Relaxed structures from a DFT study of N on O's site in amorphous InGaZnO4 (cooled at 3 K/ps)

They can include metastable forms and reference structures, such as a clean host or a free molecule. Learned potentials proposed many of the starting structures, and made any amorphous part.

A periodic cell (Ga24In24NO95Zn24, charge +1), relaxed in r2SCAN:
168
Lattice="12.7568 0 0 0 12.7568 0 0 0 12.7568" pbc="T T T"
O 12.311 8.201 0.164
O 4.852 10.335 0.282
O 10.127 0.914 0.444
O 4.873 3.934 0.381
O 2.602 8.576 0.378
O 9.796 10.43 0.449
Ga 8.531 8.984 0.539
O 1.696 5.403 0.586
O 5.355 7.403 0.684
O 5.21 0.712 0.751
Zn 12.661 4.648 0.937
O 9.445 7.417 0.907
Ga 4.297 8.773 1.118
Zn 5.289 5.61 1.213
In 11.83 10.098 1.155
O 11.779 3.016 1.302
Ga 8.458 4.408 1.343
In 6.265 11.597 1.28
Zn 5.832 2.519 1.351
In 1.142 7.417 1.424
Zn 12.132 0.924 1.458
O 2.614 2.344 1.466
O 2.507 11.712 1.625
O 7.71 2.737 1.856
O 7.113 5.519 1.857
Zn 9.001 1.245 1.982
Zn 2.619 4.27 1.965
O 7.614 9.707 1.98
O 12.174 6.152 2.12
O 11.412 11.945 2.273
In 3.677 0.691 2.424
O 7.906 12.458 2.387
O 0.557 9.268 2.562
O 9.681 4.796 2.708
In 9.347 10.97 2.717
In 10.286 6.911 2.827
O 10.615 9.224 2.838
O 4.173 5.271 2.875
O 3.897 8.993 2.956
O 5.121 11.938 3.101
O 5.059 2.299 3.152
O 2.023 6.831 3.227
In 11.159 3.262 3.299
In 2.062 10.54 3.264
O 12.568 1.386 3.411
O 1.27 3.902 3.413
Ga 7.137 6.045 3.605
Ga 3.845 7.143 3.604
Zn 7.265 8.77 3.707
O 9.585 1.984 3.793
Zn 7.696 2.77 3.892
O 8.508 7.241 3.912
Ga 4.813 3.885 3.971
O 5.806 7.306 3.953
Ga 12.051 9.296 4.035
Zn 6.77 12.423 4.071
Ga 11.745 12.499 4.111
Ga 1.313 2.254 4.245
In 0.521 5.72 4.234
O 2.616 0.905 4.308
Zn 4.903 10.269 4.295
O 6.62 4.391 4.438
O 11.936 7.385 4.512
O 0.153 11.02 4.489
O 6.893 10.471 4.628
O 9.93 11.794 4.579
O 11.625 4.501 4.884
O 7.387 1.209 5.059
O 3.095 10.681 5.066
O 3.639 3.923 5.382
O 3.576 7.175 5.442
O 11.482 0.763 5.731
Zn 10.014 4.936 5.703
O 11.133 9.479 5.723
In 9.406 0.866 5.769
O 1.041 2.534 6.08
In 3.039 12.549 6.113
Ga 3.151 5.546 6.184
Zn 5.438 7.293 6.173
Ga 11.261 7.72 6.211
Zn 9.658 10.656 6.327
O 8.721 3.745 6.423
O 1.312 5.667 6.392
O 5.159 9.191 6.359
Zn 6.831 4.493 6.469
O 9.807 6.655 6.482
O 5.196 12.253 6.493
Zn 6.301 1.121 6.615
O 7.005 6.378 6.621
O 1.094 8.874 6.578
In 0.012 10.606 6.703
In 3.13 9.165 6.767
In 6.704 10.508 6.797
Ga 0.093 1.15 6.861
O 1.106 12.373 6.926
Zn 3.839 2.821 7
O 8.387 9.241 6.99
O 8.307 12.11 6.951
O 5.84 2.987 7.157
Ga 8.308 7.448 7.237
Zn 0.85 3.981 7.442
O 4.483 5.633 7.442
O 11.039 11.463 7.569
O 3.425 1.109 7.906
O 11.832 7.621 7.924
O 9.9 1.704 8.005
Ga 9.311 3.45 8.139
In 1.017 7.106 8.149
O 3.157 10.928 8.13
O 2.648 3.71 8.332
O 2.942 7.798 8.366
O -0.001 1.922 8.542
O 6.475 0.94 8.655
In 4.779 12.281 8.665
O 10.447 4.764 8.783
O 6.546 10.936 8.945
Ga 6.276 2.723 9.012
Ga 3.857 5.031 9.013
Zn 10.529 6.731 8.96
In 8.142 12.381 9.015
O 0.41 5.053 9.088
O 8.568 7.17 9.101
O 7.893 3.623 9.344
O 0.107 10.264 9.258
Ga 11.171 11.095 9.313
Ga 11.112 1.438 9.406
Ga 1.884 11.061 9.432
In 2.135 1.959 9.534
O 4.927 3.722 9.732
O 9.487 10.758 10.03
Ga 11.747 4.36 10.083
Zn 8.057 5.542 10.132
O 1.528 12.711 10.126
Zn 8.998 8.832 10.208
O 1.171 7.367 10.416
In 3.215 8.074 10.442
O 11.45 12.632 10.37
O 8.937 0.837 10.491
O 3.459 5.872 10.582
O 10.811 8.012 10.556
O 5.165 8.58 10.571
O 11.13 2.752 10.659
O 4.782 12.118 10.731
O 2.306 10.014 10.902
In 0.086 9.001 11.031
In 6.025 10.382 11.062
Zn 8.27 2.54 11.18
O 1.352 3.23 11.159
In 1.518 5.339 11.185
O 6.503 5.551 11.226
O 3.395 1.694 11.318
O 6.305 2.262 11.261
Ga 0.245 12.497 11.428
Ga 5.5 4.043 11.457
O 9.428 5.17 11.515
Ga 5.012 0.911 11.68
O 12.138 5.247 11.725
Zn 6.187 7.367 11.677
O 7.684 8.77 11.671
In 9.338 12.116 11.963
O 12.679 10.844 12.15
O 7.291 11.66 12.176
N 9.038 3.99 12.34
In 10.793 6.767 12.255
Ga 2.034 2.133 12.516
Zn 10.602 2.736 12.531
O 0.601 0.926 12.723
Zn 2.734 10.644 12.739

A periodic cell (Ga24In24NO95Zn24, charge +1), relaxed in HSE06:
168
Lattice="12.7568 0 0 0 12.7568 0 0 0 12.7568" pbc="T T T"
Zn 2.727 10.636 0.009
O 12.323 8.191 0.168
O 4.863 10.334 0.295
O 10.114 0.906 0.429
O 4.898 3.945 0.357
O 2.58 8.607 0.427
O 9.811 10.434 0.433
Ga 8.542 8.993 0.538
O 1.681 5.419 0.601
O 5.291 7.388 0.632
O 5.202 0.721 0.728
O 9.471 7.431 0.893
Zn 12.643 4.667 0.952
Ga 4.291 8.773 1.122
Zn 5.281 5.616 1.229
In 11.832 10.083 1.151
Zn 5.822 2.525 1.34
O 11.774 3.021 1.308
Ga 8.462 4.388 1.321
In 6.264 11.627 1.255
O 2.622 2.348 1.446
Zn 12.138 0.929 1.46
In 1.154 7.423 1.457
O 2.512 11.723 1.659
O 7.709 2.727 1.845
O 7.124 5.504 1.818
Zn 8.993 1.235 1.971
Zn 2.615 4.272 1.97
O 7.65 9.712 1.991
O 12.184 6.168 2.146
O 11.412 11.938 2.265
In 3.671 0.712 2.419
O 7.912 12.439 2.383
O 0.55 9.271 2.568
O 9.695 4.794 2.663
In 9.367 10.969 2.687
In 10.274 6.904 2.81
O 10.619 9.223 2.824
O 4.167 5.253 2.877
O 3.871 9.021 2.952
O 5.059 2.306 3.146
O 5.139 11.99 3.062
In 11.137 3.264 3.29
O 2.051 6.842 3.259
In 2.042 10.538 3.268
O 12.559 1.384 3.415
O 1.277 3.906 3.421
Ga 7.117 6.052 3.558
Ga 3.889 7.163 3.642
Zn 7.232 8.752 3.692
O 9.584 1.979 3.785
O 5.806 7.33 3.755
Zn 7.68 2.755 3.87
O 8.506 7.215 3.898
Ga 4.817 3.888 3.969
Ga 12.041 9.29 4.027
Zn 6.792 12.395 4.07
Ga 11.738 12.493 4.099
Ga 1.3 2.258 4.244
In 0.517 5.727 4.213
Zn 4.867 10.335 4.17
O 2.623 0.929 4.311
O 6.628 4.4 4.416
O 11.94 7.389 4.514
O 0.148 11.017 4.473
O 9.917 11.78 4.559
O 6.781 10.435 4.651
O 11.62 4.511 4.848
O 7.394 1.197 5.056
O 3.12 10.694 5.056
O 3.663 3.926 5.395
O 3.656 7.165 5.476
O 11.465 0.735 5.727
In 9.402 0.841 5.741
Zn 10.03 4.957 5.699
O 11.14 9.483 5.714
O 0.999 2.545 6.067
Ga 3.139 5.545 6.147
In 3.043 12.566 6.108
Ga 11.262 7.729 6.203
Zn 9.657 10.649 6.335
O 8.756 3.756 6.428
Zn 6.884 4.489 6.431
O 1.314 5.672 6.383
O 9.803 6.674 6.474
O 5.188 12.248 6.501
Zn 6.31 1.109 6.616
O 1.105 8.915 6.582
O 6.967 6.374 6.692
Zn 5.292 7.239 6.738
O 5.16 9.123 6.691
In 0.011 10.624 6.677
Ga 0.081 1.15 6.845
In 3.121 9.224 6.772
In 6.681 10.485 6.81
O 8.308 12.111 6.948
O 1.104 12.383 6.872
Zn 3.858 2.822 7.012
O 8.374 9.242 6.96
O 5.857 2.996 7.142
Ga 8.299 7.453 7.221
Zn 0.857 3.988 7.434
O 4.391 5.612 7.504
O 11.056 11.435 7.575
O 3.427 1.101 7.896
O 11.855 7.597 7.898
O 9.928 1.712 8.01
Ga 9.333 3.448 8.141
In 1.028 7.105 8.145
O 3.133 10.959 8.144
O 2.632 3.663 8.343
O 2.931 7.819 8.35
O 0.014 1.889 8.538
O 6.474 0.947 8.647
In 4.78 12.279 8.659
O 10.45 4.769 8.802
Zn 10.54 6.745 8.949
Ga 6.286 2.732 8.988
O 6.557 10.955 8.955
In 8.135 12.381 9.005
Ga 3.798 4.963 9.065
O 0.417 5.058 9.085
O 8.588 7.185 9.086
O 7.903 3.616 9.328
O 0.105 10.259 9.303
Ga 11.179 11.088 9.321
Ga 11.13 1.432 9.407
In 2.119 1.929 9.532
Ga 1.879 11.049 9.458
O 4.936 3.704 9.737
O 9.495 10.76 10.025
Ga 11.764 4.358 10.082
Zn 8.085 5.543 10.117
O 1.517 12.699 10.137
Zn 9.006 8.833 10.216
O 1.183 7.371 10.413
In 3.226 8.072 10.405
O 11.454 12.627 10.372
O 8.931 0.815 10.481
O 3.43 5.874 10.585
O 10.826 8.012 10.557
O 5.162 8.596 10.562
O 11.155 2.748 10.651
O 4.803 12.131 10.718
O 2.323 9.996 10.909
In 0.114 8.995 11.053
In 6.017 10.389 11.059
Zn 8.276 2.53 11.158
O 1.371 3.248 11.155
In 1.507 5.356 11.214
O 6.506 5.567 11.17
O 3.376 1.673 11.3
O 6.313 2.263 11.261
Ga 5.546 4.048 11.449
Ga 0.237 12.488 11.438
O 9.426 5.162 11.529
Ga 5.005 0.928 11.662
O 12.133 5.253 11.723
Zn 6.186 7.375 11.667
O 7.691 8.77 11.679
In 9.331 12.11 11.951
In 10.796 6.776 12.239
O 12.714 10.837 12.176
O 7.298 11.638 12.177
N 9.046 3.988 12.319
Ga 2.032 2.135 12.503
Zn 10.613 2.728 12.523
O 0.597 0.932 12.716

A periodic cell (Ga24In24NO95Zn24, net moment 1 μB), relaxed in r2SCAN:
168
Lattice="12.7568 0 0 0 12.7568 0 0 0 12.7568" pbc="T T T"
Zn 2.69 10.652 0.015
O 12.371 8.212 0.183
O 2.595 8.569 0.348
O 4.837 10.341 0.281
O 4.991 3.952 0.352
O 9.828 10.425 0.434
O 10.158 0.899 0.461
Ga 8.572 8.962 0.528
O 1.692 5.399 0.614
O 5.31 7.375 0.607
O 5.219 0.745 0.728
O 9.498 7.368 0.799
Zn 12.614 4.674 0.97
Ga 4.293 8.761 1.091
In 11.855 10.084 1.173
In 6.257 11.62 1.249
O 11.788 3.002 1.347
Zn 5.287 5.62 1.256
Zn 5.818 2.525 1.403
Ga 8.431 4.373 1.391
Zn 12.129 0.932 1.488
O 2.644 2.374 1.458
In 1.175 7.392 1.457
O 2.488 11.725 1.661
O 7.132 5.546 1.85
Zn 8.987 1.25 1.963
O 7.673 2.721 1.969
Zn 2.596 4.287 2.001
O 7.658 9.687 1.971
O 12.215 6.147 2.209
O 11.441 11.925 2.282
In 3.643 0.717 2.43
O 7.907 12.44 2.375
O 0.572 9.244 2.586
O 9.697 4.781 2.682
In 9.367 10.961 2.676
In 10.278 6.875 2.795
O 10.626 9.194 2.817
O 4.175 5.256 2.887
O 3.861 9.005 2.921
O 5.106 11.986 3.046
O 4.997 2.3 3.176
In 11.138 3.271 3.336
O 2.06 6.83 3.279
In 2.027 10.555 3.299
O 12.576 1.366 3.451
O 1.305 3.886 3.466
Ga 7.125 6.068 3.608
Ga 3.89 7.16 3.659
Zn 7.245 8.774 3.708
O 9.608 1.93 3.778
O 5.803 7.342 3.813
O 8.509 7.258 3.878
Zn 7.776 2.807 3.984
Ga 4.803 3.888 3.999
Ga 12.048 9.256 4.04
Zn 6.752 12.412 4.049
Zn 4.85 10.313 4.133
Ga 11.754 12.482 4.123
In 0.513 5.71 4.242
O 2.598 0.887 4.344
Ga 1.297 2.248 4.306
O 6.615 4.404 4.428
O 11.936 7.367 4.528
O 0.154 10.994 4.509
O 9.934 11.761 4.548
O 6.74 10.45 4.608
O 11.669 4.459 4.919
O 7.354 1.187 5.029
O 3.136 10.652 5.077
O 3.623 3.939 5.411
O 3.63 7.171 5.499
In 9.373 0.812 5.716
O 11.13 9.449 5.712
O 11.457 0.716 5.761
O 1.017 2.524 6.141
In 3.034 12.532 6.149
Zn 10.314 4.746 6.189
Ga 3.084 5.551 6.182
Ga 11.182 7.676 6.184
O 8.726 3.476 6.298
Zn 9.651 10.629 6.291
Zn 6.944 4.419 6.426
O 1.261 5.665 6.439
O 9.765 6.579 6.451
O 5.183 12.262 6.489
Zn 6.259 1.154 6.577
O 1.113 8.865 6.603
O 6.969 6.294 6.7
Zn 5.309 7.191 6.725
O 5.189 9.075 6.728
O 8.35 9.208 6.741
In 12.75 10.564 6.733
In 3.141 9.175 6.801
In 6.674 10.491 6.785
Ga 0.074 1.115 6.882
O 8.272 12.047 6.868
O 1.092 12.34 6.93
Zn 3.788 2.844 7.029
O 5.802 3.013 7.146
Ga 8.286 7.447 7.137
Zn 0.702 3.99 7.512
O 4.348 5.632 7.525
O 11.011 11.365 7.596
O 3.426 1.124 7.929
O 11.794 7.638 7.894
Ga 9.255 3.136 8.044
O 9.794 1.364 8.081
O 10.742 4.191 8.121
O 3.172 10.977 8.121
In 0.984 7.129 8.181
O 2.567 3.707 8.373
O 2.907 7.824 8.429
O 6.511 0.972 8.598
O 12.741 1.839 8.578
In 4.828 12.301 8.66
In 8.216 12.449 8.93
Ga 6.262 2.748 9.001
O 8.488 7.415 9.015
O 6.593 10.97 8.951
Ga 3.739 5.009 9.096
Zn 10.488 7.147 9.105
O 0.301 5.121 9.151
O 7.939 3.619 9.268
O 0.148 10.317 9.268
Ga 1.916 11.093 9.433
Ga 11.175 11.074 9.354
Ga 11.113 1.433 9.457
In 2.103 1.95 9.552
O 4.982 3.834 9.733
Ga 11.443 4.52 9.922
Zn 8.147 5.602 9.976
O 9.438 10.875 10.001
Zn 8.886 9.007 10.176
O 1.553 12.719 10.171
O 10.051 5.731 10.382
O 1.104 7.388 10.442
O 11.461 12.619 10.436
O 8.914 0.829 10.531
In 3.192 8.046 10.513
O 11.002 2.847 10.592
O 10.839 8.473 10.619
O 5.155 8.571 10.57
O 3.36 5.861 10.651
O 4.786 12.143 10.722
O 2.342 10.031 10.899
In 6.007 10.393 11.044
O 6.298 2.266 11.147
Zn 8.271 2.506 11.146
In 0.181 9.106 11.082
O 1.336 3.214 11.165
In 1.373 5.318 11.194
O 6.704 5.566 11.197
O 3.4 1.724 11.313
Ga 5.632 4.085 11.445
Ga 0.27 12.526 11.472
Zn 6.221 7.362 11.643
Ga 5.01 0.945 11.662
O 7.671 8.791 11.686
O 12.078 5.207 11.854
In 9.326 12.126 11.971
In 10.873 6.891 12.089
O 7.285 11.647 12.177
O 0.086 10.886 12.265
Ga 2.046 2.169 12.521
Zn 10.674 2.751 12.522
N 8.945 3.693 12.489
O 0.606 0.97 12.753

A periodic cell (Ga24In24NO95Zn24, net moment 1 μB), relaxed in HSE06:
168
Lattice="12.7568 0 0 0 12.7568 0 0 0 12.7568" pbc="T T T"
Zn 2.695 10.642 0.039
O 12.381 8.216 0.185
O 5.015 3.957 0.335
O 4.841 10.341 0.297
O 2.584 8.588 0.394
O 9.835 10.426 0.428
O 10.142 0.883 0.46
Ga 8.584 8.964 0.53
O 1.678 5.409 0.617
O 5.29 7.372 0.602
O 5.217 0.749 0.717
O 9.52 7.374 0.784
Zn 12.596 4.686 0.972
Ga 4.292 8.761 1.101
In 11.857 10.079 1.17
In 6.247 11.64 1.243
Zn 5.286 5.62 1.257
O 2.65 2.369 1.446
Zn 5.808 2.528 1.405
O 11.773 3.006 1.357
Ga 8.426 4.353 1.392
Zn 12.129 0.934 1.491
In 1.173 7.395 1.468
O 2.495 11.73 1.692
O 7.136 5.535 1.836
Zn 8.976 1.244 1.968
O 7.666 2.715 1.984
Zn 2.584 4.286 2
O 7.689 9.678 1.983
O 12.208 6.159 2.215
O 11.439 11.916 2.279
In 3.64 0.726 2.442
O 7.91 12.42 2.368
O 0.569 9.25 2.589
O 9.701 4.78 2.658
In 9.379 10.956 2.66
In 10.271 6.87 2.775
O 10.63 9.191 2.805
O 4.171 5.256 2.884
O 3.864 9.002 2.93
O 5.114 12.005 3.036
O 4.982 2.313 3.174
In 11.119 3.274 3.333
O 2.057 6.824 3.283
In 2.016 10.552 3.304
O 12.571 1.36 3.455
O 1.302 3.889 3.469
Ga 7.122 6.063 3.587
Ga 3.889 7.162 3.666
Zn 7.241 8.765 3.704
O 9.611 1.927 3.783
O 5.805 7.334 3.787
O 8.512 7.239 3.858
Zn 7.77 2.797 3.996
Ga 4.8 3.898 4
Ga 12.041 9.25 4.031
Zn 6.77 12.389 4.046
Zn 4.835 10.337 4.12
Ga 11.749 12.475 4.116
In 0.505 5.709 4.232
Ga 1.287 2.251 4.303
O 2.603 0.908 4.352
O 6.612 4.412 4.426
O 11.948 7.37 4.53
O 0.146 10.99 4.499
O 9.929 11.749 4.535
O 6.718 10.438 4.619
O 11.653 4.471 4.894
O 7.366 1.17 5.037
O 3.125 10.67 5.072
O 3.634 3.955 5.417
O 3.644 7.171 5.501
In 9.375 0.778 5.701
O 11.137 9.444 5.706
O 11.447 0.696 5.76
O 0.987 2.533 6.128
In 3.034 12.544 6.146
Zn 10.312 4.756 6.19
Ga 3.083 5.562 6.179
Ga 11.189 7.676 6.178
O 8.722 3.497 6.305
Zn 9.652 10.613 6.298
Zn 6.943 4.436 6.424
O 1.265 5.672 6.44
O 9.765 6.594 6.445
O 5.174 12.26 6.495
Zn 6.265 1.145 6.582
O 1.123 8.897 6.623
O 8.332 9.205 6.729
In 12.753 10.577 6.709
O 6.955 6.305 6.755
Zn 5.289 7.198 6.787
O 5.176 9.084 6.775
In 3.14 9.205 6.811
In 6.667 10.484 6.789
Ga 0.071 1.116 6.867
O 8.278 12.041 6.877
O 1.091 12.347 6.896
Zn 3.799 2.854 7.035
O 5.808 3.011 7.146
Ga 8.289 7.45 7.143
Zn 0.716 3.999 7.515
O 4.316 5.634 7.544
O 11.027 11.338 7.594
O 3.426 1.119 7.922
O 11.81 7.611 7.877
Ga 9.26 3.131 8.036
O 9.802 1.368 8.091
O 10.746 4.183 8.117
O 3.163 10.988 8.138
In 0.991 7.135 8.18
O 2.567 3.685 8.385
O 2.9 7.838 8.417
O 6.509 0.971 8.597
O 12.755 1.825 8.568
In 4.826 12.3 8.654
O 6.589 10.975 8.95
In 8.207 12.439 8.931
Ga 6.266 2.747 8.995
O 8.516 7.428 9.012
Ga 3.729 4.987 9.108
Zn 10.508 7.159 9.108
O 0.302 5.125 9.16
O 7.944 3.61 9.26
O 0.146 10.325 9.303
Ga 11.133 1.441 9.443
Ga 11.183 11.084 9.354
Ga 1.915 11.087 9.454
In 2.103 1.937 9.553
O 4.997 3.841 9.734
Ga 11.444 4.518 9.915
Zn 8.165 5.61 9.968
O 9.45 10.877 9.999
Zn 8.9 9.009 10.195
O 1.549 12.715 10.178
O 10.068 5.733 10.378
O 1.111 7.399 10.439
O 11.467 12.632 10.423
O 8.888 0.795 10.535
In 3.195 8.046 10.48
O 11.004 2.847 10.585
O 3.335 5.87 10.635
O 10.856 8.468 10.625
O 5.145 8.585 10.588
O 4.808 12.152 10.711
O 2.347 10.019 10.908
In 5.998 10.399 11.047
O 6.295 2.267 11.136
Zn 8.269 2.487 11.119
In 0.195 9.107 11.092
O 1.358 3.221 11.163
In 1.367 5.323 11.199
O 6.716 5.578 11.182
O 3.389 1.703 11.305
Ga 5.665 4.09 11.437
Ga 0.261 12.522 11.47
Ga 5.007 0.953 11.655
Zn 6.223 7.371 11.653
O 7.678 8.791 11.695
O 12.08 5.218 11.857
In 9.31 12.116 11.974
In 10.89 6.9 12.081
O 7.284 11.619 12.19
O 0.084 10.887 12.269
Ga 2.044 2.161 12.513
Zn 10.674 2.726 12.518
N 8.931 3.665 12.49
O 0.596 0.972 12.744

A periodic cell (Ga24In24NO95Zn24, charge -1), relaxed in r2SCAN:
168
Lattice="12.7568 0 0 0 12.7568 0 0 0 12.7568" pbc="T T T"
Zn 2.535 10.67 0.082
O 12.382 8.243 0.155
O 4.8 10.366 0.346
O 4.919 3.94 0.357
O 2.511 8.621 0.391
Ga 8.556 9.026 0.441
O 9.85 10.454 0.423
O 10.114 0.946 0.464
O 5.195 7.365 0.521
O 1.663 5.406 0.627
O 5.158 0.755 0.746
O 9.509 7.44 0.68
Zn 12.551 4.72 0.914
Ga 4.231 8.761 1.088
Zn 5.246 5.628 1.231
In 11.866 10.097 1.174
O 11.757 3.036 1.325
Ga 8.392 4.337 1.3
In 6.235 11.667 1.294
Zn 5.768 2.535 1.418
Zn 12.052 0.963 1.469
O 2.582 2.385 1.476
In 1.149 7.393 1.491
O 2.447 11.765 1.732
O 7.091 5.52 1.811
O 7.671 9.694 1.944
Zn 8.948 1.271 1.961
O 7.621 2.717 1.983
Zn 2.548 4.29 2.033
O 12.185 6.161 2.199
O 11.438 11.929 2.273
O 7.893 12.454 2.405
In 3.575 0.751 2.469
O 9.652 4.788 2.613
O 0.557 9.245 2.6
In 10.238 6.885 2.704
In 9.354 10.957 2.66
O 10.627 9.187 2.807
O 4.157 5.253 2.893
O 3.814 8.994 2.918
O 5.056 12.051 3.057
O 4.946 2.308 3.193
In 11.088 3.313 3.305
O 2.051 6.808 3.293
In 1.955 10.598 3.352
O 12.503 1.377 3.484
O 1.296 3.871 3.529
Ga 7.098 6.063 3.562
Ga 3.888 7.152 3.664
O 9.584 1.954 3.788
O 8.493 7.245 3.8
O 5.795 7.36 3.754
Zn 7.278 8.796 3.76
Zn 7.745 2.824 3.974
Ga 4.787 3.897 4.018
Zn 4.787 10.333 4.042
Ga 12.035 9.252 4.058
Zn 6.708 12.452 4.056
Ga 11.736 12.46 4.138
In 0.495 5.702 4.26
O 2.533 0.889 4.407
Ga 1.214 2.237 4.376
O 6.599 4.411 4.434
O 11.964 7.37 4.534
O 6.644 10.489 4.524
O 0.132 10.988 4.537
O 9.914 11.756 4.528
O 11.632 4.463 4.908
O 7.332 1.209 5.035
O 3.13 10.66 5.089
O 3.627 3.92 5.448
O 3.649 7.155 5.508
In 9.358 0.828 5.698
O 11.131 9.436 5.722
O 11.428 0.573 5.846
O 0.892 2.493 6.213
Zn 10.291 4.736 6.211
Ga 3.09 5.543 6.201
Ga 11.191 7.651 6.18
In 2.995 12.514 6.202
O 8.732 3.439 6.346
O 8.244 9.178 6.263
Zn 9.631 10.598 6.271
O 1.264 5.658 6.432
O 9.748 6.576 6.363
Zn 6.966 4.414 6.452
O 5.201 12.258 6.504
Zn 6.278 1.153 6.606
O 6.959 6.3 6.613
O 1.098 8.86 6.609
In 6.649 10.495 6.691
Zn 5.304 7.181 6.799
O 5.182 9.063 6.803
In 3.129 9.163 6.77
O 8.257 12.03 6.83
In 12.677 10.52 6.889
Ga 0.003 1.058 6.991
Ga 8.27 7.494 6.961
O 1.051 12.291 6.989
Zn 3.831 2.821 7.067
O 5.839 2.993 7.197
Zn 0.686 4.003 7.505
O 4.36 5.594 7.544
O 10.866 11.053 7.814
O 3.429 1.096 7.939
O 11.759 7.596 7.901
O 9.806 1.319 8.083
Ga 9.283 3.109 8.102
O 10.768 4.176 8.108
O 3.218 10.977 8.101
In 0.956 7.132 8.18
O 2.551 3.665 8.371
O 2.912 7.773 8.368
O 6.547 0.918 8.634
O 12.672 1.682 8.712
In 4.876 12.264 8.651
O 8.483 7.867 8.763
In 8.314 12.475 8.885
O 6.698 10.847 8.966
Ga 6.331 2.715 9.057
Ga 3.747 4.937 9.099
O 0.331 5.131 9.133
Zn 10.325 7.563 9.121
O 0.272 10.31 9.249
O 7.986 3.534 9.336
Ga 1.969 11.102 9.424
Ga 11.005 1.321 9.625
In 2.053 1.927 9.566
Ga 11.071 10.647 9.583
O 4.956 3.732 9.742
Zn 8.066 9.407 9.737
Ga 11.434 4.601 9.874
O 9.251 10.932 10.079
O 1.602 12.695 10.23
O 10.104 5.98 10.269
O 1.177 7.369 10.442
In 3.265 8 10.415
O 9.042 0.886 10.521
O 5.191 8.595 10.516
O 11.074 8.885 10.502
O 11.029 2.902 10.577
O 3.4 5.819 10.646
O 11.419 12.411 10.552
O 4.781 12.163 10.701
Zn 8.458 5.072 10.838
O 2.474 10.013 10.872
In 0.412 9.141 11.122
O 6.285 2.237 11.196
O 1.325 3.231 11.176
In 1.388 5.321 11.197
O 6.633 5.554 11.179
In 5.885 10.429 11.192
O 3.363 1.727 11.335
Zn 8.235 2.377 11.38
Ga 5.567 4.08 11.451
Ga 0.272 12.493 11.479
Zn 6.24 7.359 11.605
O 7.588 8.867 11.642
Ga 4.967 0.953 11.683
O 12.067 5.295 11.805
In 10.913 7.043 11.973
In 9.322 12.132 11.966
O 7.246 11.727 12.217
N 8.92 3.893 12.347
O 0.352 10.882 12.393
Ga 2.001 2.172 12.534
Zn 10.599 2.885 12.501
O 0.552 0.983 12.741
